Relaxed crystal structures

Pb5O4I2 (C2/m), relaxed in r2SCAN+rVV10:
{"group": "C2/m", "cell": {"a": 21.358, "b": 4.004, "c": 9.131, "beta": 135.71}, "sites": [["Pb", "2a", 0, 0, 0], ["O", "4i", 0.1454, 0, 0.1206], ["O", "4i", 0.719, 0, 0.0453], ["Pb", "4i", 0.7234, 0, 0.2929], ["Pb", "4i", 0.1438, 0, 0.8566], ["I", "4i", 0.5708, 0, 0.3783]]}

Pb2CdO3 (P-3), relaxed in r2SCAN+rVV10:
{"group": "P-3", "cell": {"a": 5.777, "c": 8.252}, "sites": [["Cd", "2d", "1/3", "2/3", 0.9457], ["Pb", "2d", "1/3", "2/3", 0.3288], ["Pb", "2c", 0, 0, 0.2708], ["O", "6g", 0.3236, 0.3682, 0.1574]]}

CdGaI3 (R-3), relaxed in r2SCAN+rVV10:
{"group": "R-3", "cell": {"a": 7.587, "c": 21.973}, "sites": [["Ga", "6c", 0, 0, 0.345], ["Cd", "6c", 0, 0, 0.1665], ["I", "18f", 0.3335, 0.0192, 0.2445]]}

CdGaI3 (P-31m), relaxed in r2SCAN+rVV10:
{"group": "P-31m", "cell": {"a": 7.589, "c": 8.807}, "sites": [["Cd", "2c", "1/3", "2/3", 0], ["Ga", "2e", 0, 0, 0.3333], ["I", "6k", 0.3601, 0, 0.1974]]}

CuCdI3 (P-31m), relaxed in r2SCAN+rVV10:
{"group": "P-31m", "cell": {"a": 7.357, "c": 6.93}, "sites": [["Cd", "2c", "1/3", "2/3", 0], ["Cu", "2e", 0, 0, 0.1916], ["I", "6k", 0.3391, 0, 0.2517]]}

Pb3O2I2 (C2/m), relaxed in r2SCAN+rVV10:
{"group": "C2/m", "cell": {"a": 13.422, "b": 4.046, "c": 8.669, "beta": 123.99}, "sites": [["Pb", "2a", 0, 0, 0], ["O", "4i", 0.2028, 0, 0.0646], ["Pb", "4i", 0.8092, 0, 0.2059], ["I", "4i", 0.578, 0, 0.3403]]}

Pb4CdO4I2 (C2/m), relaxed in r2SCAN+rVV10:
{"group": "C2/m", "cell": {"a": 20.516, "b": 4.002, "c": 8.977, "beta": 136.13}, "sites": [["Cd", "2a", 0, 0, 0], ["O", "4i", 0.132, 0, 0.1068], ["O", "4i", 0.7147, 0, 0.0395], ["Pb", "4i", 0.7165, 0, 0.2866], ["Pb", "4i", 0.1375, 0, 0.842], ["I", "4i", 0.5683, 0, 0.3654]]}
